Relaxed point defects in Ga2Te3 (Cc)

Each is one defect in a periodic cell, named by the atoms that it adds and removes. Nearby atoms may have rearranged, and its site needn't be the most stable one. Unless it was free, the lattice is the bulk crystal's, which may come from another functional.

Mn in place of one Ga atom (Ga19MnTe30, charge +4, atomic moments summing to 2.6 μB), relaxed in r2SCAN+rVV10:
50
Lattice="-9.5476 0 6.8385 -8.5289 -6.317 -6.8104 8.5289 -6.317 6.8104" pbc="T T T"
Te -8.166 -5.386 -4.175
Ga -9.667 -7.435 -3.379
Te -5.975 -5.208 -1.053
Te -13.222 -5.276 -0.995
Te -2.124 -7.291 -0.761
Te -5.998 -9.276 -0.729
Te -9.347 -7.312 -0.741
Te -2.373 -2.952 -0.738
Ga -0.006 -11.589 0.019
Ga -10.87 -5.275 0.044
Ga -3.624 -5.229 0.005
Ga -3.465 -9.478 0.069
Ga -7.069 -3.154 0.08
Te -14.374 -7.366 2.369
Te -7.149 -7.387 2.356
Te 0.158 -7.307 2.372
Te -3.49 -1.076 2.394
Te -3.27 -5.341 2.636
Te -10.78 -9.65 2.737
Te -3.534 -9.643 2.703
Te -10.491 -5.356 2.664
Te 0.083 -3.393 2.692
Te -7.118 -3.344 2.727
Mn -0.914 -9.457 3.419
Ga -4.791 -7.407 3.395
Ga 2.515 -7.35 3.443
Ga -11.796 -3.168 3.44
Ga 2.647 -3.164 3.425
Ga -8.217 -9.457 3.489
Ga -12.025 -7.388 3.451
Ga -4.565 -3.168 3.461
Te 6.172 -5.218 5.748
Te -8.298 -5.281 5.814
Te -1.048 -5.283 5.833
Te -4.454 -7.298 6.027
Te -8.053 -0.995 6.039
Te -8.324 -9.309 6.147
Te -1.086 -9.327 6.138
Te 2.827 -7.275 6.086
Te -4.694 -2.988 6.118
Ga -5.939 -5.253 6.846
Ga -5.76 -9.48 6.857
Ga 1.316 -5.217 6.86
Ga -9.382 -3.184 6.867
Ga -2.148 -3.186 6.877
Te -2.138 -7.444 9.059
Te -5.835 -9.619 9.517
Te -5.518 -5.308 9.472
Te 1.678 -5.289 9.496
Ga 0.19 -7.389 10.22

Mn in place of one Ga atom (Ga19MnTe30, charge +2, atomic moments summing to 2.5 μB), relaxed in r2SCAN+rVV10:
50
Lattice="-9.5476 0 6.8385 -8.5289 -6.317 -6.8104 8.5289 -6.317 6.8104" pbc="T T T"
Te -8.167 -5.369 -4.158
Ga -9.679 -7.421 -3.39
Te -13.212 -5.241 -1.013
Te -5.986 -5.24 -1.006
Te -2.126 -7.287 -0.776
Te -5.994 -9.315 -0.748
Te -9.36 -7.311 -0.749
Te -2.363 -2.982 -0.745
Ga 0.004 -11.565 0.028
Ga -3.459 -9.462 0.047
Ga -10.87 -5.265 0.039
Ga -3.625 -5.231 0.003
Ga -7.049 -3.164 0.083
Te 0.182 -7.325 2.319
Te -14.4 -7.366 2.435
Te -7.156 -7.375 2.363
Te -3.501 -1.066 2.409
Te -3.264 -5.347 2.638
Te -10.775 -9.653 2.718
Te -3.518 -9.605 2.679
Te -10.504 -5.368 2.667
Te 0.075 -3.386 2.69
Te -7.123 -3.336 2.733
Mn -0.909 -9.441 3.405
Ga -12.041 -7.401 3.432
Ga -4.803 -7.397 3.393
Ga 2.504 -7.373 3.433
Ga -11.8 -3.177 3.443
Ga 2.644 -3.183 3.419
Ga -8.217 -9.455 3.452
Ga -4.561 -3.17 3.453
Te -1.053 -5.281 5.839
Te -8.293 -5.247 5.821
Te 6.177 -5.235 5.806
Te -4.442 -7.283 6.03
Te -1.048 -9.365 6.105
Te -8.289 -9.317 6.12
Te 2.803 -7.292 6.081
Te -4.682 -3.003 6.097
Te -8.04 -0.98 6.061
Ga -5.733 -9.461 6.865
Ga -5.932 -5.244 6.854
Ga 1.304 -5.232 6.854
Ga -9.374 -3.151 6.878
Ga -2.143 -3.18 6.866
Te -2.169 -7.425 9.147
Te -5.842 -9.636 9.515
Te -5.531 -5.326 9.481
Te 1.663 -5.306 9.493
Ga 0.169 -7.39 10.237

Mn in place of one Ga atom (Ga19MnTe30, atomic moments summing to 3.8 μB), relaxed in r2SCAN+rVV10:
50
Lattice="-9.5476 0 6.8385 -8.5289 -6.317 -6.8104 8.5289 -6.317 6.8104" pbc="T T T"
Te -8.192 -5.365 -4.148
Ga -9.672 -7.412 -3.392
Te -5.957 -5.24 -0.997
Te -13.225 -5.27 -0.938
Te -6.023 -9.291 -0.74
Te -9.358 -7.298 -0.74
Te -2.116 -7.284 -0.748
Te -2.347 -2.997 -0.735
Ga -3.472 -9.456 0.023
Ga -10.849 -5.226 0.014
Ga -3.618 -5.226 0.028
Ga -7.013 -3.135 0.026
Te -14.368 -7.382 2.447
Te -7.11 -7.37 2.386
Te -3.513 -1.061 2.447
Te 0.108 -7.372 2.461
Te -10.73 -9.611 2.703
Te -3.497 -9.633 2.674
Te -10.502 -5.348 2.655
Te -3.256 -5.35 2.662
Te -7.12 -3.325 2.67
Te 0.111 -3.336 2.666
Ga -0.93 -9.519 3.437
Ga -12.014 -7.393 3.442
Ga -4.768 -7.412 3.411
Ga 2.479 -7.404 3.419
Ga -11.807 -3.172 3.449
Ga -4.574 -3.181 3.446
Ga 2.664 -3.191 3.425
Ga -8.169 -9.461 3.46
Te 6.132 -5.188 5.723
Te -8.309 -5.309 5.829
Te -1.074 -5.277 5.871
Te -8.301 -9.263 6.091
Te -1.051 -9.307 6.087
Te -4.417 -7.301 6.053
Te 2.849 -7.251 6.07
Te -4.695 -3.013 6.093
Te -8.02 -1.027 6.052
Mn -9.557 -11.559 6.814
Ga -5.759 -9.456 6.848
Ga -5.942 -5.263 6.814
Ga 1.297 -5.223 6.845
Ga -9.333 -3.173 6.85
Ga -2.14 -3.158 6.851
Te -2.211 -7.387 9.238
Te -5.575 -5.357 9.442
Te -5.832 -9.64 9.503
Te 1.643 -5.342 9.483
Ga 0.144 -7.416 10.252

Mn in place of one Ga atom (Ga19MnTe30, charge -2, atomic moments summing to 3.9 μB), relaxed in r2SCAN+rVV10:
50
Lattice="-9.5476 0 6.8385 -8.5289 -6.317 -6.8104 8.5289 -6.317 6.8104" pbc="T T T"
Te -8.19 -5.376 -4.156
Ga -9.664 -7.397 -3.393
Te -5.91 -5.264 -1.085
Te -13.245 -5.254 -0.901
Te -6.002 -9.287 -0.7
Te -9.367 -7.278 -0.739
Te -2.106 -7.3 -0.749
Te -2.344 -2.999 -0.731
Mn -0.004 -11.579 0.002
Ga -3.415 -9.531 -0.012
Ga -10.865 -5.214 0.037
Ga -3.596 -5.239 -0.018
Ga -7.008 -3.17 -0.045
Te -14.372 -7.382 2.425
Te -7.143 -7.364 2.44
Te -3.51 -1.069 2.444
Te 0.092 -7.375 2.481
Te -3.284 -5.354 2.631
Te -7.113 -3.372 2.588
Te -10.73 -9.629 2.692
Te -3.524 -9.634 2.661
Te -10.508 -5.331 2.683
Te 0.112 -3.32 2.658
Ga -12.014 -7.406 3.448
Ga -4.771 -7.425 3.397
Ga 2.472 -7.37 3.415
Ga -4.595 -3.185 3.425
Ga -8.166 -9.49 3.473
Ga -0.951 -9.543 3.477
Ga -11.826 -3.153 3.453
Ga 2.654 -3.165 3.461
Te 6.134 -5.27 5.728
Te -1.054 -5.247 5.85
Te -8.326 -5.305 5.863
Te -4.394 -7.258 6.04
Te -8.287 -9.279 6.088
Te -1.075 -9.295 6.148
Te 2.83 -7.273 6.057
Te -4.681 -3 6.081
Te -7.998 -1 6.108
Ga -5.761 -9.396 6.814
Ga -5.955 -5.239 6.822
Ga 1.308 -5.224 6.844
Ga -9.305 -3.133 6.832
Ga -2.125 -3.14 6.86
Te -2.233 -7.358 9.287
Te -5.843 -9.596 9.471
Te 1.633 -5.365 9.473
Te -5.571 -5.321 9.459
Ga 0.154 -7.476 10.294

Mn in place of one Ga atom (Ga19MnTe30, charge -4, atomic moments summing to 3.9 μB), relaxed in r2SCAN+rVV10:
50
Lattice="-9.5476 0 6.8385 -8.5289 -6.317 -6.8104 8.5289 -6.317 6.8104" pbc="T T T"
Te -8.192 -5.328 -4.149
Ga -9.677 -7.364 -3.426
Te -13.194 -5.291 -0.982
Te -5.963 -5.266 -0.97
Te -6.043 -9.37 -0.752
Te -9.374 -7.33 -0.807
Te -2.342 -3.012 -0.812
Te -2.13 -7.174 -0.627
Ga -10.792 -5.214 -0.004
Ga -7.042 -3.152 0.047
Ga -0.048 -11.496 0.068
Ga -3.636 -5.185 0.107
Ga -3.475 -9.35 0.159
Te 0.221 -7.376 2.232
Te -3.53 -1.054 2.41
Te -10.725 -9.701 2.51
Te -7.211 -7.326 2.466
Te -14.388 -7.353 2.609
Te 0.045 -3.313 2.586
Te -10.544 -5.5 2.664
Te -7.107 -3.265 2.711
Te -3.559 -9.605 2.782
Te -3.371 -5.265 2.76
Ga -8.26 -9.493 3.426
Ga -4.832 -7.399 3.431
Ga 2.472 -7.435 3.374
Ga -11.775 -3.276 3.377
Ga 2.581 -3.186 3.43
Mn -0.979 -9.385 3.477
Ga -11.984 -7.614 3.569
Ga -4.585 -3.078 3.635
Te -0.838 -5.623 5.368
Te -8.275 -5.189 5.78
Te 6.113 -5.162 5.897
Te 2.865 -7.345 6.029
Te -8.317 -9.281 6.086
Te -4.446 -7.248 6.085
Te -8.044 -0.893 6.055
Te -1.038 -9.248 6.159
Te -4.536 -2.948 6.288
Ga -1.853 -3.496 6.644
Ga 1.295 -5.347 6.72
Ga -5.731 -9.472 6.795
Ga -9.342 -3.085 6.798
Ga -5.933 -5.153 6.852
Te -5.807 -9.664 9.435
Te -2.304 -7.302 9.431
Te 1.582 -5.327 9.396
Te -5.583 -5.318 9.503
Ga 0.125 -7.373 10.223

Mn in place of one Ga atom (Ga19MnTe30, charge -3, atomic moments summing to 3.3 μB), loosely relaxed in r2SCAN+rVV10:
50
Lattice="-9.5476 0 6.8385 -8.5289 -6.317 -6.8104 8.5289 -6.317 6.8104" pbc="T T T"
Te -8.185 -5.336 -4.193
Ga -9.68 -7.366 -3.406
Te -5.902 -5.268 -1.118
Te -13.234 -5.273 -0.93
Te -6.002 -9.315 -0.707
Te -9.381 -7.3 -0.717
Te -2.094 -7.304 -0.748
Te -2.321 -3.017 -0.736
Ga -3.419 -9.52 0.002
Ga -10.866 -5.237 0.034
Ga -3.594 -5.244 -0.029
Ga -6.999 -3.187 -0.042
Te -7.132 -7.252 2.396
Te -3.557 -1.044 2.431
Te -14.385 -7.378 2.45
Te 0.055 -7.314 2.571
Te -3.28 -5.317 2.622
Te -7.12 -3.446 2.582
Te 0.111 -3.327 2.648
Te -10.722 -9.664 2.719
Te -3.551 -9.613 2.67
Te -10.539 -5.328 2.68
Ga -12.007 -7.44 3.441
Ga -4.782 -7.378 3.379
Ga 2.468 -7.392 3.432
Ga -4.612 -3.159 3.419
Ga 2.64 -3.175 3.449
Ga -11.847 -3.131 3.437
Ga -0.964 -9.529 3.465
Ga -8.121 -9.413 3.488
Te -8.304 -5.312 5.848
Te -1.042 -5.254 5.817
Te 6.118 -5.276 5.774
Te -4.393 -7.269 6.03
Te -8.294 -9.292 6.149
Te 2.85 -7.288 6.08
Te -4.659 -3.012 6.095
Te -7.988 -0.995 6.096
Te -1.069 -9.323 6.155
Mn -9.535 -11.568 6.832
Ga -5.76 -9.417 6.795
Ga -5.939 -5.247 6.822
Ga -9.276 -3.138 6.832
Ga 1.305 -5.255 6.851
Ga -2.107 -3.17 6.897
Te -2.231 -7.322 9.322
Te -5.863 -9.614 9.443
Te 1.613 -5.375 9.459
Te -5.575 -5.332 9.465
Ga 0.182 -7.507 10.271

Mn in place of one Ga atom (Ga19MnTe30, charge -1, atomic moments summing to 4.5 μB), relaxed in r2SCAN+rVV10:
50
Lattice="-9.5476 0 6.8385 -8.5289 -6.317 -6.8104 8.5289 -6.317 6.8104" pbc="T T T"
Te -8.19 -5.369 -4.135
Ga -9.675 -7.399 -3.393
Te -5.948 -5.239 -1.006
Te -13.234 -5.249 -0.924
Te -6.031 -9.282 -0.738
Te -9.369 -7.291 -0.743
Te -2.132 -7.293 -0.75
Te -2.343 -2.995 -0.74
Ga -3.467 -9.475 0.005
Ga -10.864 -5.229 0.022
Ga -3.607 -5.218 0.011
Ga -7.035 -3.143 0.013
Te -14.357 -7.389 2.447
Te -7.096 -7.384 2.371
Te 0.109 -7.391 2.45
Te -3.51 -1.073 2.424
Te -10.726 -9.634 2.707
Te -3.503 -9.613 2.669
Te -10.494 -5.357 2.663
Te -3.252 -5.344 2.652
Te -7.116 -3.338 2.662
Te 0.113 -3.314 2.656
Ga -0.941 -9.53 3.434
Ga -12.001 -7.41 3.443
Ga -4.762 -7.399 3.414
Ga 2.479 -7.402 3.414
Ga -4.57 -3.177 3.442
Ga 2.664 -3.191 3.434
Ga -8.159 -9.465 3.457
Ga -11.807 -3.181 3.45
Te 6.061 -5.248 5.817
Te -8.324 -5.319 5.901
Te -1.065 -5.262 5.869
Te -8.01 -1.027 6.04
Te -8.273 -9.26 6.07
Te -1.073 -9.32 6.087
Te -4.412 -7.262 6.054
Te 2.811 -7.285 6.063
Te -4.681 -3.004 6.094
Mn -9.561 -11.553 6.808
Ga -5.756 -9.413 6.828
Ga -5.949 -5.235 6.837
Ga 1.306 -5.222 6.831
Ga -9.32 -3.145 6.833
Ga -2.13 -3.147 6.867
Te -2.207 -7.394 9.247
Te -5.828 -9.63 9.483
Te -5.554 -5.354 9.472
Te 1.646 -5.353 9.467
Ga 0.156 -7.428 10.245

Mn in place of one Ga atom (Ga19MnTe30, charge +1, atomic moments summing to 3.1 μB), loosely relaxed in r2SCAN+rVV10:
50
Lattice="-9.5476 0 6.8385 -8.5289 -6.317 -6.8104 8.5289 -6.317 6.8104" pbc="T T T"
Te -8.174 -5.354 -4.14
Ga -9.7 -7.403 -3.384
Te -5.967 -5.261 -0.961
Te -13.203 -5.227 -1.024
Te -5.991 -9.295 -0.755
Te -2.111 -7.281 -0.79
Te -2.357 -2.975 -0.756
Te -9.352 -7.311 -0.744
Ga 0.001 -11.553 0.04
Ga -3.449 -9.46 0.009
Ga -10.855 -5.247 0.005
Ga -3.598 -5.223 -0.002
Ga -7.024 -3.155 0.062
Te 0.156 -7.321 2.322
Te -14.389 -7.349 2.433
Te -7.18 -7.323 2.431
Te -3.524 -1.039 2.418
Te -3.494 -9.559 2.649
Te -10.516 -5.331 2.635
Te -3.263 -5.339 2.639
Te -10.757 -9.63 2.702
Te -7.109 -3.286 2.714
Te 0.096 -3.329 2.669
Ga -8.197 -9.456 3.437
Mn -0.907 -9.429 3.393
Ga -12.022 -7.388 3.413
Ga -4.81 -7.384 3.393
Ga 2.493 -7.379 3.405
Ga -4.55 -3.162 3.448
Ga 2.659 -3.168 3.414
Ga -11.785 -3.136 3.429
Te 6.174 -5.256 5.839
Te -8.287 -5.244 5.826
Te -1.052 -5.283 5.855
Te -4.42 -7.283 6.038
Te -1.024 -9.351 6.061
Te -8.291 -9.315 6.104
Te 2.803 -7.286 6.051
Te -4.677 -2.995 6.095
Te -8.027 -0.962 6.077
Ga -5.735 -9.45 6.85
Ga -5.922 -5.243 6.84
Ga 1.316 -5.218 6.828
Ga -2.13 -3.169 6.862
Ga -9.361 -3.138 6.854
Te -2.16 -7.384 9.159
Te -5.819 -9.628 9.5
Te -5.545 -5.322 9.469
Te 1.676 -5.3 9.467
Ga 0.169 -7.364 10.242

Ni in place of one Ga atom (Ga19NiTe30, charge -1, atomic moments summing to 1.6 μB), loosely relaxed in r2SCAN+rVV10:
50
Lattice="-9.5476 0 6.8385 -8.5289 -6.317 -6.8104 8.5289 -6.317 6.8104" pbc="T T T"
Te -8.11 -5.355 -4.177
Ga -9.65 -7.341 -3.424
Te -5.976 -5.247 -0.969
Te -13.205 -5.267 -0.922
Te -9.354 -7.283 -0.763
Te -2.125 -7.309 -0.765
Te -5.964 -9.317 -0.741
Te -2.353 -3.024 -0.741
Ga -3.389 -9.55 -0.016
Ga -10.832 -5.214 0.022
Ga -3.619 -5.249 0.009
Ga -7.019 -3.121 0.028
Ni -0.08 -11.527 0.08
Te -14.363 -7.393 2.436
Te -7.128 -7.396 2.435
Te -3.497 -1.072 2.423
Te 0.107 -7.377 2.458
Te -10.741 -9.639 2.699
Te -3.484 -9.64 2.654
Te -3.261 -5.352 2.652
Te -10.499 -5.348 2.671
Te -7.134 -3.307 2.678
Te 0.097 -3.294 2.653
Ga -0.911 -9.546 3.406
Ga -12.006 -7.411 3.431
Ga -4.763 -7.422 3.397
Ga 2.481 -7.392 3.401
Ga -11.813 -3.174 3.449
Ga -4.575 -3.175 3.429
Ga 2.65 -3.191 3.418
Ga -8.188 -9.487 3.509
Te 6.229 -5.295 5.754
Te -8.325 -5.272 5.874
Te -1.077 -5.233 5.862
Te -4.445 -7.287 6.047
Te -8.318 -9.449 6.133
Te -1.045 -9.306 6.061
Te 2.815 -7.258 6.051
Te -4.691 -3.001 6.077
Te -8.154 -0.862 6.096
Ga -5.776 -9.453 6.832
Ga -5.952 -5.235 6.828
Ga 1.291 -5.213 6.836
Ga -9.32 -3.09 6.832
Ga -2.137 -3.116 6.862
Te -2.198 -7.416 9.202
Te -5.836 -9.634 9.492
Te -5.551 -5.345 9.462
Te 1.625 -5.347 9.471
Ga 0.127 -7.399 10.29

Ni in place of one Ga atom (Ga19NiTe30, charge +1, atomic moments summing to 1.6 μB), loosely relaxed in r2SCAN+rVV10:
50
Lattice="-9.5476 0 6.8385 -8.5289 -6.317 -6.8104 8.5289 -6.317 6.8104" pbc="T T T"
Te -8.258 -5.239 -4.122
Ga -9.711 -7.357 -3.374
Te -13.206 -5.22 -1.067
Te -5.992 -5.287 -0.957
Te -2.142 -7.289 -0.776
Te -2.367 -2.984 -0.753
Te -5.973 -9.331 -0.71
Te -9.371 -7.3 -0.737
Ga 0.006 -11.557 0.046
Ga -10.866 -5.222 -0.007
Ga -3.627 -5.228 0.005
Ga -7.102 -3.177 0.008
Ga -3.417 -9.495 0.077
Te 0.066 -7.498 2.364
Te -7.106 -7.381 2.42
Te -3.526 -1.052 2.396
Te -14.419 -7.372 2.451
Te -10.52 -5.359 2.627
Te -3.25 -5.354 2.64
Te -10.77 -9.641 2.697
Te -3.321 -9.57 2.743
Te -7.125 -3.313 2.683
Te 0.086 -3.303 2.704
Ga -8.2 -9.484 3.426
Ni -0.913 -9.478 3.414
Ga -12.045 -7.4 3.423
Ga -4.753 -7.427 3.432
Ga 2.446 -7.445 3.375
Ga -11.774 -3.156 3.436
Ga -4.57 -3.178 3.428
Ga 2.655 -3.197 3.453
Te -1.064 -5.28 5.831
Te 6.179 -5.274 5.847
Te -1.079 -9.343 5.924
Te -8.323 -5.294 5.893
Te 2.764 -7.322 6.02
Te -8.295 -9.324 6.084
Te -4.423 -7.282 6.077
Te -4.695 -2.999 6.085
Te -8.031 -0.983 6.092
Ga 1.302 -5.251 6.82
Ga -5.747 -9.466 6.851
Ga -5.941 -5.244 6.851
Ga -9.376 -3.158 6.876
Ga -2.151 -3.174 6.855
Te -2.162 -7.402 9.161
Te -5.804 -9.671 9.5
Te -5.582 -5.367 9.482
Te 1.662 -5.336 9.457
Ga 0.162 -7.399 10.254

Ni in place of one Ga atom (Ga19NiTe30, charge +3, atomic moments summing to 1.5 μB), loosely relaxed in r2SCAN+rVV10:
50
Lattice="-9.5476 0 6.8385 -8.5289 -6.317 -6.8104 8.5289 -6.317 6.8104" pbc="T T T"
Te -8.275 -5.226 -4.058
Ga -9.699 -7.385 -3.345
Te -13.186 -5.184 -1.122
Te -5.972 -5.245 -1.025
Te -2.137 -7.285 -0.773
Te -2.362 -2.947 -0.769
Te -5.993 -9.3 -0.706
Te -9.361 -7.322 -0.707
Ga -10.872 -5.251 0.006
Ga -3.615 -5.212 -0.004
Ga 0.007 -11.547 0.095
Ga -3.453 -9.49 0.079
Ga -7.071 -3.183 0.063
Te 0.039 -7.468 2.381
Te -14.412 -7.377 2.398
Te -7.109 -7.405 2.382
Te -3.501 -1.051 2.389
Te -10.514 -5.36 2.635
Te -3.245 -5.346 2.627
Te -10.776 -9.655 2.744
Te -7.106 -3.337 2.729
Te 0.09 -3.319 2.711
Te -3.303 -9.56 2.753
Ni -0.902 -9.444 3.415
Ga -12.053 -7.397 3.429
Ga -4.756 -7.412 3.422
Ga 2.444 -7.434 3.404
Ga 2.659 -3.187 3.45
Ga -11.775 -3.146 3.414
Ga -8.208 -9.472 3.471
Ga -4.549 -3.17 3.45
Te -1.063 -5.282 5.844
Te 6.199 -5.241 5.805
Te -1.048 -9.358 5.925
Te -8.337 -5.296 5.893
Te 2.781 -7.303 6.047
Te -8.316 -9.301 6.132
Te -4.447 -7.276 6.061
Te -4.708 -2.978 6.106
Te -8.048 -0.969 6.088
Ga 1.306 -5.235 6.849
Ga -5.759 -9.463 6.851
Ga -5.95 -5.236 6.858
Ga -9.385 -3.157 6.883
Ga -2.171 -3.189 6.891
Te -2.066 -7.5 8.967
Te -5.812 -9.662 9.498
Te -5.584 -5.367 9.482
Te 1.676 -5.308 9.479
Ga 0.188 -7.394 10.245

Ni in place of one Ga atom (Ga19NiTe30, charge -3), loosely relaxed in r2SCAN+rVV10:
50
Lattice="-9.5476 0 6.8385 -8.5289 -6.317 -6.8104 8.5289 -6.317 6.8104" pbc="T T T"
Te -8.253 -5.251 -4.078
Ga -9.618 -7.384 -3.478
Te -5.941 -5.261 -0.936
Te -13.224 -5.234 -0.871
Te -9.393 -7.267 -0.794
Te -6.006 -9.332 -0.746
Te -2.13 -7.328 -0.733
Te -2.341 -3.019 -0.728
Ga -3.59 -5.254 0.049
Ga -10.793 -5.102 -0.002
Ga -7.136 -3.151 -0.03
Ga -0.025 -11.574 0.146
Ga -3.46 -9.481 0.172
Te -0.027 -7.578 2.42
Te -3.501 -1.108 2.414
Te -14.394 -7.368 2.476
Te -7.165 -7.378 2.471
Te 0.103 -3.394 2.649
Te -7.12 -3.319 2.635
Te -10.729 -9.628 2.69
Te -10.536 -5.37 2.674
Te -3.256 -5.412 2.689
Te -3.389 -9.688 2.768
Ga 2.295 -7.349 3.342
Ni -1.049 -9.6 3.433
Ga -4.763 -7.545 3.38
Ga -4.564 -3.217 3.405
Ga 2.634 -3.187 3.421
Ga -8.168 -9.51 3.505
Ga -12.03 -7.418 3.468
Ga -11.834 -3.2 3.454
Te -8.256 -5.257 5.822
Te -1.051 -9.309 5.867
Te -1.067 -5.284 5.872
Te 6.173 -5.222 5.858
Te 2.766 -7.303 6.007
Te -4.426 -7.297 6.059
Te -4.644 -3.007 6.065
Te -8.047 -0.974 6.059
Te -8.33 -9.314 6.158
Ga 1.31 -5.252 6.826
Ga -5.908 -5.233 6.827
Ga -9.322 -3.159 6.848
Ga -2.088 -3.129 6.846
Ga -5.767 -9.428 6.901
Te -2.237 -7.394 9.282
Te -5.864 -9.582 9.542
Te 1.663 -5.381 9.471
Te -5.59 -5.334 9.464
Ga 0.142 -7.429 10.232

Ni in place of one Ga atom (Ga19NiTe30, charge -2, atomic moments summing to 0.9 μB), loosely relaxed in r2SCAN+rVV10:
50
Lattice="-9.5476 0 6.8385 -8.5289 -6.317 -6.8104 8.5289 -6.317 6.8104" pbc="T T T"
Te -8.304 -5.222 -4.077
Ga -9.665 -7.36 -3.433
Te -13.215 -5.261 -0.897
Te -5.948 -5.269 -0.934
Te -9.375 -7.291 -0.762
Te -2.117 -7.324 -0.751
Te -6.003 -9.337 -0.743
Te -2.354 -3.019 -0.728
Ga -3.592 -5.26 0.034
Ga -10.81 -5.158 0.011
Ga -7.102 -3.155 0.001
Ga -0.027 -11.563 0.122
Ga -3.456 -9.477 0.123
Te 0.056 -7.532 2.352
Te -3.525 -1.108 2.422
Te -14.397 -7.369 2.461
Te -7.148 -7.387 2.468
Te -3.435 -9.693 2.716
Te -10.748 -9.631 2.694
Te -10.521 -5.371 2.672
Te -3.26 -5.406 2.674
Te -7.128 -3.305 2.663
Te 0.092 -3.336 2.666
Ni -1.038 -9.469 3.407
Ga -4.754 -7.532 3.387
Ga 2.354 -7.361 3.375
Ga -4.569 -3.223 3.428
Ga 2.638 -3.186 3.423
Ga -8.184 -9.512 3.471
Ga -12.033 -7.41 3.454
Ga -11.826 -3.2 3.455
Te -8.269 -5.259 5.842
Te -1.023 -9.377 5.907
Te -1.076 -5.299 5.896
Te 6.17 -5.24 5.857
Te 2.781 -7.305 6.033
Te -8.305 -9.335 6.118
Te -4.427 -7.308 6.056
Te -4.661 -3.008 6.083
Te -8.056 -0.971 6.086
Ga 1.306 -5.255 6.829
Ga -5.913 -5.243 6.832
Ga -5.749 -9.453 6.881
Ga -9.34 -3.159 6.856
Ga -2.106 -3.144 6.851
Te -2.233 -7.405 9.263
Te -5.854 -9.599 9.527
Te 1.658 -5.367 9.475
Te -5.582 -5.336 9.471
Ga 0.131 -7.408 10.248

Ni in place of one Ga atom (Ga19NiTe30, atomic moments summing to 2.2 μB), relaxed in r2SCAN+rVV10:
50
Lattice="-9.5476 0 6.8385 -8.5289 -6.317 -6.8104 8.5289 -6.317 6.8104" pbc="T T T"
Te -8.229 -5.388 -4.294
Ga -9.679 -7.413 -3.398
Te -5.992 -5.242 -0.989
Te -13.22 -5.273 -0.931
Te -2.115 -7.289 -0.778
Te -5.963 -9.321 -0.747
Te -9.35 -7.292 -0.749
Te -2.358 -3.016 -0.739
Ga -3.402 -9.491 0.009
Ga -10.841 -5.221 0.011
Ga -3.636 -5.244 0.005
Ga -7.015 -3.123 0.042
Te -14.388 -7.376 2.43
Te -7.12 -7.369 2.405
Te 0.12 -7.38 2.42
Te -3.527 -1.061 2.454
Te -3.264 -5.35 2.643
Te -10.753 -9.612 2.707
Te -3.493 -9.639 2.665
Te -10.5 -5.341 2.654
Te -7.138 -3.307 2.69
Te 0.097 -3.34 2.673
Ga -0.919 -9.525 3.395
Ga -12.026 -7.381 3.418
Ga -4.767 -7.414 3.4
Ga 2.474 -7.409 3.415
Ga -11.807 -3.166 3.445
Ga -4.584 -3.187 3.443
Ga 2.653 -3.186 3.413
Ga -8.188 -9.46 3.456
Te -8.286 -5.273 5.852
Te -1.08 -5.26 5.877
Te 6.323 -5.287 5.92
Te -1.038 -9.321 6.048
Te -4.43 -7.303 6.046
Te -8.317 -9.41 6.095
Te 2.824 -7.252 6.062
Te -4.706 -2.997 6.094
Te -8.157 -0.899 6.093
Ga -5.764 -9.459 6.848
Ga -5.921 -5.249 6.84
Ga 1.294 -5.215 6.847
Ni -9.486 -11.517 6.855
Ga -9.343 -3.137 6.861
Ga -2.147 -3.138 6.856
Te -2.207 -7.385 9.224
Te -5.833 -9.641 9.503
Te -5.568 -5.357 9.48
Te 1.646 -5.332 9.483
Ga 0.137 -7.385 10.269

Ni in place of one Ga atom (Ga19NiTe30, charge +2, atomic moments summing to 0.9 μB), loosely relaxed in r2SCAN+rVV10:
50
Lattice="-9.5476 0 6.8385 -8.5289 -6.317 -6.8104 8.5289 -6.317 6.8104" pbc="T T T"
Te -8.269 -5.213 -4.046
Ga -9.709 -7.368 -3.348
Te -13.185 -5.186 -1.094
Te -5.983 -5.279 -0.938
Te -2.131 -7.27 -0.773
Te -2.363 -2.941 -0.756
Te -5.978 -9.313 -0.717
Te -9.371 -7.307 -0.714
Ga -10.861 -5.23 0.013
Ga -3.606 -5.2 0.01
Ga 0.008 -11.526 0.101
Ga -3.436 -9.479 0.079
Ga -7.072 -3.18 0.066
Te 0.059 -7.491 2.326
Te -14.431 -7.356 2.445
Te -7.094 -7.383 2.398
Te -3.519 -1.042 2.404
Te -10.523 -5.356 2.643
Te -3.235 -5.328 2.644
Te -10.767 -9.635 2.725
Te -3.283 -9.547 2.749
Te -7.107 -3.323 2.735
Te 0.089 -3.3 2.709
Ni -0.882 -9.434 3.424
Ga -12.059 -7.392 3.434
Ga -4.737 -7.407 3.419
Ga 2.431 -7.438 3.403
Ga 2.662 -3.191 3.448
Ga -11.774 -3.14 3.427
Ga -8.199 -9.464 3.452
Ga -4.549 -3.163 3.47
Te 6.201 -5.238 5.841
Te -1.044 -9.353 5.926
Te -8.331 -5.269 5.894
Te -1.068 -5.28 5.866
Te 2.766 -7.306 6.045
Te -8.293 -9.293 6.12
Te -4.44 -7.268 6.062
Te -4.704 -2.979 6.118
Te -8.037 -0.949 6.099
Ga 1.304 -5.23 6.84
Ga -5.74 -9.452 6.861
Ga -5.945 -5.236 6.863
Ga -2.16 -3.174 6.886
Ga -9.379 -3.13 6.886
Te -2.079 -7.484 9.013
Te -5.813 -9.662 9.505
Te -5.585 -5.372 9.489
Te 1.682 -5.308 9.474
Ga 0.189 -7.384 10.257
